Relaxed structures: Al0.1875Ga0.8125N/AlN on In0.125Al0.875N(0001)

Each layer is strained to the substrate's lattice, and an alloy is one quasirandom cell.

A superlattice of the two layers (Al28Ga20N48), relaxed in r2SCAN:
96
Lattice="6.314 0 0 -3.157 5.4681 0 0 0 30.2163" pbc="T T T"
N 0 1.824 0.626
N 3.157 1.864 0.645
N -1.613 4.537 0.645
N 1.613 4.537 0.645
Ga 1.579 0.911 1.268
Ga 4.735 0.911 1.268
Ga 0 3.647 1.27
Al 3.157 3.646 1.263
N 1.578 0.912 3.224
N 4.736 0.912 3.224
N 0 3.647 3.228
N 3.157 3.647 3.168
Ga 3.157 1.83 3.844
Ga -1.585 4.555 3.849
Ga 1.585 4.555 3.849
Ga 0 1.822 3.856
N 0 1.821 5.813
N 3.157 1.824 5.803
N -1.581 4.559 5.812
N 1.581 4.559 5.812
Ga 0 3.645 6.441
Ga 3.157 3.643 6.444
Ga 1.581 0.915 6.452
Ga 4.733 0.915 6.452
N 1.581 0.95 8.424
N 4.733 0.95 8.424
N 0 3.607 8.403
N 3.157 3.603 8.398
Al 0 1.82 9
Al 3.157 1.823 9.013
Ga -1.581 4.555 9.013
Ga 1.581 4.555 9.013
N 0 1.822 10.894
N 3.157 1.863 10.916
N -1.613 4.536 10.973
N 1.613 4.536 10.973
Ga 1.579 0.917 11.557
Ga 4.735 0.917 11.557
Ga 0 3.639 11.567
Al 3.157 3.637 11.562
N 1.579 0.913 13.516
N 4.735 0.913 13.516
N 0 3.642 13.523
N 3.157 3.64 13.464
Ga 3.157 1.828 14.147
Ga -1.586 4.552 14.142
Ga 1.586 4.552 14.142
Ga 0 1.821 14.156
N 0 1.821 16.119
N 3.157 1.825 16.114
N -1.582 4.555 16.111
N 1.581 4.555 16.111
Al 1.579 0.91 16.672
Al 4.735 0.91 16.672
Al 0 3.646 16.669
Al 3.157 3.645 16.676
N 1.579 0.911 18.563
N 4.735 0.911 18.563
N 0 3.646 18.561
N 3.157 3.645 18.566
Al 0 1.823 19.131
Al 3.157 1.822 19.134
Al -1.578 4.557 19.133
Al 1.578 4.557 19.133
N 0 1.823 21.021
N 3.157 1.823 21.023
N -1.578 4.557 21.022
N 1.578 4.557 21.022
Al 1.578 0.912 21.591
Al 4.736 0.912 21.591
Al 0 3.645 21.591
Al 3.157 3.646 21.591
N 1.578 0.912 23.48
N 4.736 0.912 23.48
N 0 3.645 23.48
N 3.157 3.646 23.48
Al 3.157 1.823 24.049
Al -1.578 4.557 24.048
Al 1.578 4.557 24.048
Al 0 1.823 24.051
N 0 1.823 25.942
N 3.157 1.823 25.938
N -1.578 4.557 25.937
N 1.578 4.557 25.937
Al 1.58 0.911 26.509
Al 4.734 0.911 26.509
Al 0 3.648 26.508
Al 3.157 3.646 26.504
N 1.581 0.91 28.399
N 4.733 0.91 28.399
N 0 3.649 28.399
N 3.157 3.646 28.392
Al 0 1.823 28.958
Al 3.157 1.827 28.968
Al -1.581 4.555 28.968
Al 1.581 4.555 28.968
